Relaxed structures from a DFT study of these cases:
- an O vacancy with added F near the interface of orthorhombic Hf0.5Zr0.5O2(100) on amorphous SiO2
- an O vacancy near the interface of orthorhombic Hf0.5Zr0.5O2(100) on amorphous SiO2

They can include metastable forms and reference structures, such as a clean host or a free molecule. Learned potentials proposed many of the starting structures, and made any amorphous part.

A periodic cell (FHf25O174Si37Zr25, net moment 1 μB), relaxed in r2SCAN:
262
Lattice="11.3069 0 0 0.0483 11.343 0 0 0 25.8547" pbc="T T T"
O 2.841 5.983 0.034
O 9.702 8.003 0.008
O 11.192 10.231 0.071
O 6.737 1.071 0.159
O 4.732 7.749 0.211
O 7.178 8.829 0.222
O 9.312 1.885 0.292
O 0.371 6.799 0.264
O 2.449 10.857 0.338
O 4.847 4.154 0.404
Zr 9.114 4.143 0.929
Zr 2.416 1.846 0.978
Hf 1.076 4.987 0.971
Zr 4.619 5.912 1.25
Hf 5.894 2.804 1.348
Zr 11.307 8.581 1.262
Zr 6.862 10.717 1.293
Hf 8.216 7.413 1.355
Hf 3.652 9.551 1.379
Hf 10.462 0.584 1.47
O 8.784 10.745 1.743
O 4.255 1.577 1.793
O 10.924 3.738 1.836
O 6.573 6.197 1.775
O 1.969 8.452 1.76
O 2.027 3.423 2.447
O 7.684 3.365 2.399
O 0.961 1.08 2.47
O 8.891 5.63 2.541
O 5.369 10.156 2.505
O 3.186 5.618 2.594
O 9.859 7.947 2.559
O 6.503 1.088 2.747
O 4.233 7.966 2.727
O 11.013 10.241 2.723
O 0.697 6.201 2.861
O 7.424 8.658 2.898
O 5.289 4.018 3.004
O 3.04 10.723 3.036
O 9.817 1.693 3.077
Zr 0.268 2.863 3.628
Zr 7.071 5.13 3.618
Zr 2.453 7.357 3.649
Zr 4.688 0.574 3.705
Zr 9.137 9.631 3.861
Hf 7.999 1.908 4.009
Hf 3.445 4.096 3.999
Hf 10.329 6.302 3.995
Hf 1.224 10.886 4.005
Hf 5.689 8.566 4.061
O 3.495 2.007 4.44
O 5.801 6.504 4.404
O 1.224 8.805 4.438
O 10.334 4.258 4.504
O 8.195 11.301 4.505
O 0.509 1.282 5.029
O 9.723 8.007 5.041
O 7.305 3.612 5.067
O 2.797 5.804 5.087
O 5.154 10.325 5.083
O 1.687 3.559 5.232
O 8.46 5.877 5.183
O 3.788 8.105 5.22
O 6.165 1.35 5.317
O 10.717 10.378 5.316
O 7.625 9.146 5.394
O 4.668 4.25 5.715
O 0.271 6.501 5.677
O 2.525 11.089 5.695
O 9.2 2.087 5.77
Zr 2.332 1.804 6.296
Zr 9.112 4.142 6.316
Zr 4.587 6.362 6.293
F 5.899 8.081 6.254
Zr 0.087 8.62 6.281
Zr 6.925 10.981 6.28
Hf 10.372 0.665 6.621
Hf 8.066 7.458 6.573
Hf 3.683 9.679 6.638
Hf 5.878 2.944 6.688
Hf 1.393 5.13 6.658
O 6.461 5.974 7.084
O 1.922 8.603 7.14
O 4.161 1.757 7.175
O 10.968 3.998 7.167
O 8.7 10.943 7.237
O 0.843 1.139 7.59
O 9.863 7.989 7.62
O 3.163 5.675 7.696
O 5.454 10.277 7.675
O 7.673 3.442 7.752
O 8.807 5.732 7.836
O 11.041 10.233 7.849
O 4.211 8.025 7.949
O 6.552 1.202 7.976
O 2.015 3.4 7.953
O 0.749 6.295 8.326
O 7.501 8.578 8.29
O 9.8 1.778 8.449
O 3.084 10.854 8.37
O 5.246 3.914 8.464
Zr 6.955 5.228 8.938
Zr 2.482 7.446 8.91
Zr 9.234 9.764 8.891
Zr 4.776 0.67 8.963
Zr 0.192 2.91 8.965
Hf 1.234 10.846 9.141
Hf 10.215 6.457 9.182
Hf 5.693 8.743 9.302
Hf 7.958 1.951 9.362
Hf 3.433 4.05 9.375
O 5.702 6.637 9.673
O 1.208 8.796 9.663
O 10.325 4.391 9.83
O 3.548 1.987 10.01
O 8.3 11.299 9.997
O 0.668 1.235 10.102
O 9.615 8.185 10.238
O 2.734 5.843 10.274
O 5.152 10.494 10.278
O 7.318 3.717 10.438
O 8.427 6.006 10.411
O 10.722 10.412 10.377
O 6.206 1.477 10.642
O 3.904 8.234 10.591
O 1.614 3.567 10.651
O 7.038 8.975 10.934
O 11.331 6.58 11.022
O 4.679 4.326 11.069
O 2.261 10.845 11.132
O 9.188 2.234 11.16
Zr 2.194 1.56 11.527
Zr 9.059 4.308 11.509
Zr 4.468 6.433 11.467
Zr 0.155 8.703 11.466
Hf 9.993 0.431 11.684
Zr 6.756 10.985 11.696
Hf 8.253 7.591 11.844
Hf 1.238 5.29 11.868
Hf 5.917 3.062 12.119
O 6.405 6.421 12.161
O 1.844 8.257 12.314
Hf 3.372 9.54 12.328
O 10.876 4.013 12.538
O 0.281 1.496 12.604
O 8.476 11.131 12.625
O 3.016 5.825 12.851
O 9.906 8.216 12.898
O 3.48 0.971 12.987
O 8.792 5.839 13.011
O 10.996 10.362 12.969
O 5.197 10.394 13.118
O 6.095 1.286 13.155
O 7.455 3.837 13.243
O 4.627 7.768 13.211
O 1.899 3.28 13.292
Si 0.286 2.877 13.42
O 7.309 8.33 13.539
O 4.536 3.422 13.587
Si 6.125 7.28 13.582
Si 4.811 0.51 13.805
O 0.806 5.87 13.796
Si 10.357 9.307 14.037
Si 7.817 5.181 14.154
O 2.725 9.878 14.202
Si 2.288 6.131 14.342
Si 3.168 3.513 14.4
O 6.501 6.06 14.627
O 0.323 8.733 14.838
O 11.026 2.647 14.867
O 2.896 4.89 15.194
O 2.554 7.447 15.214
Si 1.897 8.932 15.196
O 9.229 9.631 15.152
O 4.776 0.673 15.433
O 2.867 2.35 15.493
O 8.687 4.976 15.497
O 0.365 0.251 16.006
Si 11.062 1.726 16.192
Si 4.111 1.834 16.383
O 9.521 7.351 16.431
O 5.07 3.153 16.543
O 9.511 1.546 16.611
Si 9.232 8.941 16.632
Si 9.419 5.765 16.718
O 1.813 9.525 16.724
O 10.815 4.995 17.017
Si 0.57 10.455 17.177
O 0.558 2.595 17.292
O 7.512 3.077 17.335
O 7.806 9.152 17.426
O 10.473 9.645 17.427
Si 6.05 3.591 17.752
O 3.683 1.412 17.896
Si 8.711 2.163 17.867
Si 11.109 3.792 18.076
O 6.113 5.173 18.126
O 8.663 5.58 18.122
O 0.893 11.256 18.55
O 8.081 0.944 18.704
O 9.764 3.092 18.694
Si 7.092 8.921 18.889
Si 7.35 5.815 18.995
O 5.566 2.78 19.066
O 0.743 4.321 19.25
O 5.475 9.084 19.161
O 7.315 7.386 19.297
Si 4.262 1.871 19.359
O 1.333 6.909 19.658
O 7.801 9.952 19.914
Si 8.448 0.06 19.999
Si 0.318 10.92 20.023
O 10.072 11.241 20.111
O 4.721 0.558 20.156
O 0.536 9.345 20.221
Si 1.151 5.432 20.31
O 3.304 2.678 20.407
O 7.465 5.05 20.408
O 3.1 8.759 20.413
Si 1.589 8.208 20.6
Si 4.71 8.822 20.587
O 2.56 5.077 20.994
O 0.987 0.45 21.159
O 5.053 4.431 21.226
O 7.966 0.876 21.283
O 5.215 7.463 21.315
Si 3.558 3.915 21.459
O 0.042 5.536 21.499
Si 4.691 0.173 21.732
Si 6.578 4.632 21.687
O 5.092 9.95 21.69
O 1.198 7.796 22.133
O 7.189 3.262 22.26
O 3.259 0.393 22.388
Si 7.229 1.667 22.446
Si 1.689 0.644 22.585
O 5.738 1.06 22.584
O 6.547 5.811 22.812
Si 0.412 6.494 22.754
Si 5.463 7.016 22.851
O 3.408 3.63 23.055
O 1.399 2.123 23.178
O 4.065 6.527 23.506
O 1.554 5.82 23.687
O 10.419 6.762 23.657
O 1.214 10.905 23.689
O 8.099 1.417 23.79
O 6.008 8.243 23.772
Si 2.516 2.832 24.159
Si 2.742 6.638 24.421
O 2.342 8.222 24.74
O 3.315 1.713 24.99
Si 7.937 1.912 25.295
Si 10.207 6.464 25.257
Si 5.753 8.722 25.284
Si 1.12 11.076 25.282
O 1.878 3.565 25.519
O 10.696 4.812 25.52
O 7.43 3.414 25.633
O 5.149 10.168 25.729
O 0.59 1.201 25.809
O 8.648 5.913 25.77

A periodic cell (FHf25O174Si37Zr25, net moment 1 μB), relaxed in r2SCAN:
262
Lattice="11.3069 0 0 0.0483 11.343 0 0 0 25.8547" pbc="T T T"
O 11.159 10.277 0.009
O 2.851 6.011 0.146
O 6.716 1.063 0.152
O 4.923 7.651 0.207
O 7.243 8.838 0.241
O 9.29 1.882 0.273
O 0.32 6.782 0.284
O 4.857 4.118 0.388
O 2.423 10.921 0.351
Zr 2.415 1.842 0.934
Zr 9.091 4.117 0.937
Hf 1.068 4.974 0.919
Hf 3.539 9.305 1.04
Zr 11.272 8.61 1.157
Hf 5.89 2.776 1.343
Zr 4.617 5.844 1.283
Zr 6.819 10.687 1.261
Hf 10.452 0.618 1.424
Hf 8.213 7.394 1.385
O 8.786 10.74 1.728
O 4.24 1.584 1.759
O 10.904 3.681 1.806
O 1.838 8.447 1.85
O 6.57 6.206 1.851
O 0.93 1.099 2.446
O 7.671 3.314 2.414
O 2.022 3.412 2.414
O 5.304 10.072 2.382
O 9.898 7.93 2.539
O 8.882 5.609 2.561
O 4.134 7.917 2.629
O 6.458 1.012 2.737
O 3.186 5.588 2.655
O 11.035 10.242 2.661
O 0.672 6.135 2.892
O 5.275 4.021 2.981
O 7.475 8.668 2.95
O 3.001 10.723 2.998
O 9.778 1.616 3.098
Zr 4.583 0.491 3.619
Zr 0.278 2.857 3.593
Zr 7.031 5.122 3.635
Zr 2.383 7.348 3.585
Zr 9.274 9.7 3.701
Hf 5.638 8.58 3.938
Hf 7.926 1.776 4.003
Hf 3.434 4.074 4.003
Hf 10.294 6.313 3.996
Hf 1.253 10.902 3.967
O 3.507 1.992 4.436
O 10.334 4.268 4.476
O 5.74 6.523 4.452
O 1.239 8.835 4.466
O 8.06 11.059 4.495
O 0.522 1.305 5.024
O 7.295 3.531 5.039
O 9.596 8.09 5.05
O 5.08 10.32 5.012
O 2.736 5.819 5.109
O 1.699 3.575 5.194
O 8.358 5.853 5.175
O 3.873 8.121 5.211
O 10.715 10.407 5.257
O 6.209 1.272 5.375
O 0.267 6.573 5.639
O 9.159 1.963 5.72
O 4.685 4.26 5.701
O 6.954 8.757 5.662
O 2.49 11.114 5.69
Zr 9.126 4.005 6.203
Zr 4.419 6.385 6.203
Zr 2.317 1.843 6.289
Zr 0.096 8.664 6.263
Zr 6.894 10.837 6.316
Hf 10.419 0.662 6.613
Hf 8.212 7.45 6.587
Hf 3.651 9.726 6.603
Hf 5.887 2.898 6.659
Hf 1.299 5.138 6.666
O 11.067 3.711 7.038
F 6.306 6.145 7.013
O 1.94 8.587 7.121
O 8.728 10.915 7.149
O 4.155 1.759 7.172
O 9.722 5.611 7.306
O 0.881 1.135 7.619
O 9.895 8.096 7.632
O 5.366 10.325 7.638
O 3.113 5.681 7.682
O 7.646 3.608 7.753
O 4.305 8 7.817
O 11.075 10.272 7.822
O 6.565 1.245 8.018
O 2.03 3.41 7.96
O 7.462 8.838 8.228
O 0.746 6.28 8.349
O 8.172 6.368 8.349
O 9.775 1.757 8.433
O 5.195 3.956 8.409
O 3.073 10.845 8.382
Zr 2.493 7.465 8.871
Zr 9.241 9.786 8.871
Zr 4.764 0.708 8.967
Zr 0.178 2.903 8.955
Zr 6.774 5.129 9.169
Hf 10.122 6.399 9.197
Hf 1.236 10.865 9.155
Hf 5.71 8.788 9.27
Hf 7.981 1.947 9.395
Hf 3.386 4.079 9.374
O 1.21 8.8 9.646
O 5.674 6.704 9.664
O 10.258 4.346 9.802
O 3.55 2.026 10.024
O 8.298 11.321 10.002
O 0.652 1.252 10.125
O 9.554 8.192 10.238
O 5.176 10.521 10.242
O 2.738 5.873 10.277
O 10.727 10.413 10.377
O 7.328 3.681 10.518
O 3.877 8.271 10.542
O 8.456 5.937 10.635
O 6.191 1.487 10.67
O 1.62 3.599 10.656
O 4.779 4.398 10.998
O 11.31 6.573 11.01
O 7 8.965 10.953
O 2.278 10.877 11.14
O 9.191 2.218 11.209
Zr 0.124 8.679 11.435
Zr 2.194 1.582 11.539
Zr 4.446 6.489 11.465
Zr 9.068 4.294 11.636
Hf 10.005 0.419 11.707
Zr 6.75 10.981 11.698
Hf 1.245 5.329 11.872
Hf 8.24 7.591 11.885
Hf 5.915 3.064 12.154
O 6.377 6.426 12.184
O 1.825 8.249 12.293
Hf 3.342 9.543 12.331
O 10.913 4.032 12.544
O 0.293 1.504 12.636
O 8.476 11.101 12.62
O 3.031 5.841 12.859
O 9.909 8.204 12.904
O 3.488 1.028 12.996
O 10.999 10.348 12.973
O 8.788 5.854 13.139
O 5.166 10.416 13.099
O 6.106 1.294 13.188
O 4.607 7.805 13.201
O 1.916 3.304 13.296
O 7.445 3.848 13.289
Si 0.311 2.893 13.435
O 4.532 3.472 13.575
Si 6.095 7.289 13.601
O 7.28 8.337 13.573
Si 4.806 0.525 13.811
O 0.818 5.9 13.799
Si 10.356 9.295 14.042
Si 7.78 5.194 14.233
O 2.694 9.899 14.194
Si 3.174 3.541 14.411
Si 2.297 6.158 14.35
O 6.443 6.069 14.656
O 11.043 2.708 14.882
O 0.317 8.727 14.853
O 9.214 9.604 15.147
O 2.902 4.917 15.204
O 2.565 7.476 15.22
Si 1.885 8.954 15.209
O 4.763 0.675 15.439
O 2.877 2.375 15.497
O 8.613 4.974 15.596
O 0.36 0.286 15.963
Si 11.073 1.764 16.195
Si 4.109 1.84 16.394
O 9.511 7.346 16.479
O 9.519 1.576 16.591
O 5.074 3.155 16.564
Si 9.215 8.94 16.642
O 1.795 9.569 16.727
Si 9.403 5.763 16.782
O 10.805 4.992 17.055
Si 0.541 10.503 17.152
O 0.566 2.621 17.308
O 7.51 3.053 17.359
O 7.79 9.145 17.44
O 10.452 9.682 17.407
Si 6.055 3.569 17.786
O 3.667 1.404 17.896
Si 8.719 2.143 17.869
Si 11.1 3.791 18.12
O 6.127 5.144 18.185
O 8.681 5.568 18.201
O 0.769 0.023 18.497
O 8.116 0.89 18.674
O 9.762 3.06 18.717
Si 7.078 8.906 18.907
O 5.569 2.728 19.077
Si 7.357 5.801 19.057
O 5.462 9.049 19.18
O 0.69 4.312 19.33
O 7.316 7.376 19.323
Si 4.25 1.841 19.365
O 1.277 6.893 19.673
O 7.786 9.94 19.929
Si 8.449 0.04 20
O 0.584 9.376 20.034
Si 0.314 10.95 19.976
O 4.694 0.517 20.151
O 10.066 11.211 20.167
O 3.293 2.659 20.405
Si 1.165 5.43 20.362
O 3.091 8.706 20.419
O 7.485 5.059 20.478
Si 1.551 8.226 20.558
Si 4.697 8.775 20.608
O 2.633 5.106 20.923
O 1.016 0.444 21.116
O 5.081 4.369 21.201
O 7.952 0.894 21.252
O 5.207 7.42 21.343
Si 3.57 3.914 21.43
O 0.173 5.515 21.644
Si 4.683 0.138 21.731
Si 6.574 4.607 21.729
O 5.074 9.914 21.702
O 1.046 7.941 22.077
O 7.194 3.242 22.302
O 3.26 0.385 22.391
Si 7.221 1.645 22.442
Si 1.691 0.651 22.552
O 5.734 1.033 22.569
Si 0.434 6.618 22.811
O 6.482 5.753 22.872
Si 5.455 7.01 22.894
O 3.381 3.684 23.028
O 1.402 2.138 23.128
O 4.067 6.681 23.637
O 10.377 6.767 23.659
O 6.163 8.215 23.737
O 1.195 10.929 23.656
O 8.088 1.369 23.786
O 1.595 6.206 23.841
Si 2.506 2.856 24.117
Si 2.804 6.946 24.648
O 3.306 1.736 24.948
O 2.637 8.477 25.14
Si 10.166 6.441 25.249
Si 5.863 8.677 25.238
Si 1.113 11.107 25.244
Si 7.913 1.897 25.277
O 1.858 3.588 25.465
O 10.663 4.794 25.503
O 7.418 3.401 25.622
O 5.191 10.105 25.612
O 0.575 1.234 25.771
O 8.617 5.895 25.799
O 9.659 7.987 25.837

A periodic cell (FHf25O174Si37Zr25, charge +1), relaxed in r2SCAN:
262
Lattice="11.3069 0 0 0.0483 11.343 0 0 0 25.8547" pbc="T T T"
O 11.177 10.272 0.011
O 6.724 1.057 0.147
O 2.865 5.997 0.162
O 4.931 7.644 0.221
O 9.298 1.857 0.275
O 0.327 6.755 0.309
O 7.252 8.822 0.272
O 4.858 4.08 0.406
O 2.438 10.907 0.368
Zr 2.439 1.828 0.936
Zr 9.112 4.098 0.921
Hf 1.081 4.944 0.907
Hf 3.554 9.291 1.054
Zr 11.307 8.598 1.152
Zr 4.649 5.822 1.264
Zr 6.834 10.69 1.26
Hf 10.473 0.597 1.423
Hf 5.913 2.75 1.355
Hf 8.243 7.38 1.39
O 8.799 10.712 1.739
O 4.259 1.558 1.778
O 10.918 3.652 1.806
O 6.601 6.162 1.833
O 1.869 8.417 1.878
O 7.702 3.292 2.42
O 2.04 3.406 2.428
O 5.356 10.071 2.421
O 0.953 1.073 2.456
O 9.941 7.907 2.533
O 8.91 5.584 2.558
O 6.489 1.014 2.743
O 3.267 5.581 2.682
O 4.189 7.923 2.66
O 11.059 10.218 2.658
O 0.736 6.081 2.919
O 5.304 3.983 3.014
O 7.512 8.611 3.01
O 3.033 10.689 3.028
O 9.795 1.582 3.114
Zr 4.618 0.481 3.63
Zr 0.28 2.834 3.596
Zr 7.058 5.081 3.614
Zr 2.455 7.313 3.601
Zr 9.281 9.692 3.7
Hf 7.951 1.78 4.018
Hf 3.433 4.057 4.014
Hf 10.341 6.27 3.961
Hf 5.67 8.579 3.972
Hf 1.269 10.87 3.962
O 3.502 1.962 4.461
O 10.352 4.21 4.499
O 5.862 6.524 4.473
O 1.261 8.769 4.491
O 8.069 11.06 4.52
O 0.528 1.271 5.034
O 9.582 8.056 5.018
O 7.299 3.533 5.062
O 2.748 5.803 5.13
O 5.097 10.316 5.05
O 1.688 3.54 5.233
O 8.496 5.774 5.162
O 10.748 10.364 5.231
O 3.957 8.062 5.253
O 6.197 1.274 5.362
O 4.662 4.23 5.718
O 0.164 6.492 5.713
O 2.476 11.069 5.72
O 9.177 1.994 5.759
O 6.969 8.786 5.804
Zr 0.093 8.605 6.228
Zr 2.325 1.792 6.29
Zr 9.133 4.044 6.275
Zr 4.568 6.326 6.284
Zr 6.886 10.888 6.364
Hf 8.144 7.301 6.46
Hf 10.412 0.625 6.577
Hf 3.644 9.652 6.593
Hf 5.866 2.883 6.657
Hf 1.368 5.118 6.652
O 6.437 6.097 7.039
O 1.937 8.5 7.105
O 8.807 10.795 7.054
O 4.141 1.734 7.207
O 10.958 3.931 7.163
O 0.84 1.141 7.645
O 9.815 7.99 7.614
O 7.644 3.438 7.739
O 3.138 5.648 7.707
O 5.332 10.223 7.666
O 8.813 5.673 7.802
O 11.124 10.203 7.785
O 4.29 7.963 7.877
O 6.523 1.206 7.978
O 1.991 3.396 7.952
O 0.728 6.275 8.33
O 9.746 1.704 8.446
O 5.248 3.951 8.438
F 7.417 8.03 8.386
O 3.051 10.806 8.391
Zr 9.343 9.714 8.812
Zr 6.927 5.264 8.902
Zr 2.494 7.436 8.871
O 7.295 10.313 8.92
Zr 4.75 0.634 8.98
Zr 0.172 2.884 8.964
Hf 10.195 6.42 9.174
Hf 1.233 10.868 9.164
Hf 7.906 2.022 9.318
Hf 3.426 4.053 9.347
Hf 5.619 8.768 9.391
O 1.179 8.799 9.631
O 5.658 6.607 9.694
O 10.298 4.364 9.817
O 8.041 11.153 9.847
O 3.516 1.959 9.979
O 0.58 1.236 10.196
O 9.567 8.18 10.203
O 2.719 5.836 10.263
O 10.636 10.445 10.331
O 7.295 3.73 10.421
O 8.413 5.986 10.4
O 4.999 10.499 10.414
O 3.878 8.222 10.532
O 1.604 3.557 10.639
O 6.205 1.456 10.656
O 11.303 6.578 11.012
O 6.908 8.9 11.025
O 9.164 2.166 11.099
O 4.642 4.284 11.075
O 2.194 10.865 11.154
Zr 0.148 8.689 11.441
Zr 2.209 1.597 11.544
Zr 9.039 4.285 11.505
Zr 4.458 6.404 11.463
Hf 10.18 0.494 11.726
Hf 8.229 7.565 11.846
Zr 6.682 10.958 11.781
Hf 1.237 5.296 11.854
Hf 5.912 3.054 12.135
O 6.388 6.357 12.174
O 1.845 8.263 12.262
Hf 3.375 9.563 12.3
O 8.513 11.157 12.402
O 10.878 3.995 12.509
O 0.354 1.52 12.729
O 3.002 5.842 12.843
O 9.89 8.219 12.863
O 3.501 0.994 12.972
O 8.789 5.82 12.993
O 10.997 10.349 12.963
O 6.093 1.271 13.187
O 7.48 3.811 13.236
O 4.633 7.767 13.173
O 5.178 10.39 13.208
O 1.934 3.345 13.282
Si 0.326 2.949 13.472
O 4.564 3.441 13.613
Si 6.112 7.239 13.586
O 7.308 8.28 13.556
O 0.797 5.872 13.783
Si 4.792 0.524 13.855
Si 10.341 9.286 14.026
O 2.685 9.902 14.147
Si 7.83 5.162 14.162
Si 2.276 6.158 14.336
Si 3.192 3.557 14.417
O 6.496 6.02 14.63
O 0.31 8.714 14.81
O 11.068 2.777 14.92
O 9.203 9.621 15.12
O 2.912 4.938 15.196
O 2.551 7.485 15.184
Si 1.877 8.963 15.171
O 4.741 0.702 15.468
O 2.85 2.387 15.487
O 8.724 4.99 15.488
O 0.353 0.325 15.964
Si 11.07 1.802 16.216
Si 4.072 1.87 16.413
O 9.527 7.368 16.436
O 9.508 1.621 16.583
O 5.027 3.19 16.569
Si 9.214 8.957 16.624
Si 9.422 5.783 16.735
O 1.789 9.589 16.678
O 10.817 5.028 17.072
Si 0.548 10.523 17.136
O 0.554 2.637 17.349
O 7.481 3.093 17.322
O 7.791 9.151 17.421
O 10.455 9.704 17.374
Si 6.027 3.6 17.778
O 3.634 1.429 17.909
Si 8.691 2.191 17.855
Si 11.088 3.822 18.141
O 8.625 5.586 18.108
O 6.088 5.173 18.183
O 0.812 0.003 18.493
O 8.086 0.94 18.661
O 9.726 3.113 18.708
Si 7.083 8.922 18.896
Si 7.342 5.823 19.025
O 5.561 2.743 19.066
O 5.468 9.057 19.177
O 7.331 7.394 19.317
Si 4.245 1.854 19.37
O 0.68 4.328 19.353
O 1.294 6.905 19.688
O 7.795 9.969 19.899
Si 8.451 0.073 19.97
Si 0.32 10.953 19.968
O 4.702 0.525 20.139
O 0.562 9.376 20.06
O 10.074 11.255 20.094
O 3.297 2.664 20.422
O 7.49 5.067 20.439
Si 1.177 5.442 20.377
O 3.093 8.742 20.418
Si 1.559 8.243 20.57
Si 4.701 8.792 20.606
O 2.642 5.111 20.941
O 1.008 0.441 21.122
O 7.975 0.904 21.244
O 5.093 4.375 21.204
O 5.196 7.435 21.349
Si 3.584 3.92 21.441
Si 4.699 0.151 21.72
Si 6.595 4.621 21.706
O 0.184 5.528 21.658
O 5.097 9.929 21.698
O 1.08 7.947 22.098
O 7.224 3.261 22.285
O 3.273 0.389 22.381
Si 7.238 1.663 22.424
Si 1.704 0.646 22.548
O 5.746 1.06 22.55
Si 0.455 6.627 22.822
O 6.504 5.769 22.85
Si 5.466 7.017 22.892
O 3.403 3.68 23.041
O 1.419 2.129 23.136
O 4.088 6.678 23.658
O 10.398 6.774 23.671
O 1.223 10.921 23.661
O 8.094 1.378 23.776
O 6.175 8.215 23.75
O 1.607 6.202 23.86
Si 2.529 2.84 24.117
Si 2.819 6.937 24.662
O 3.323 1.719 24.956
O 2.64 8.465 25.169
Si 1.136 11.099 25.246
Si 7.924 1.888 25.269
Si 10.183 6.434 25.252
Si 5.879 8.667 25.253
O 1.881 3.57 25.469
O 10.678 4.776 25.496
O 7.434 3.391 25.632
O 5.207 10.095 25.638
O 0.597 1.224 25.782
O 8.639 5.888 25.803
O 9.68 7.982 25.844
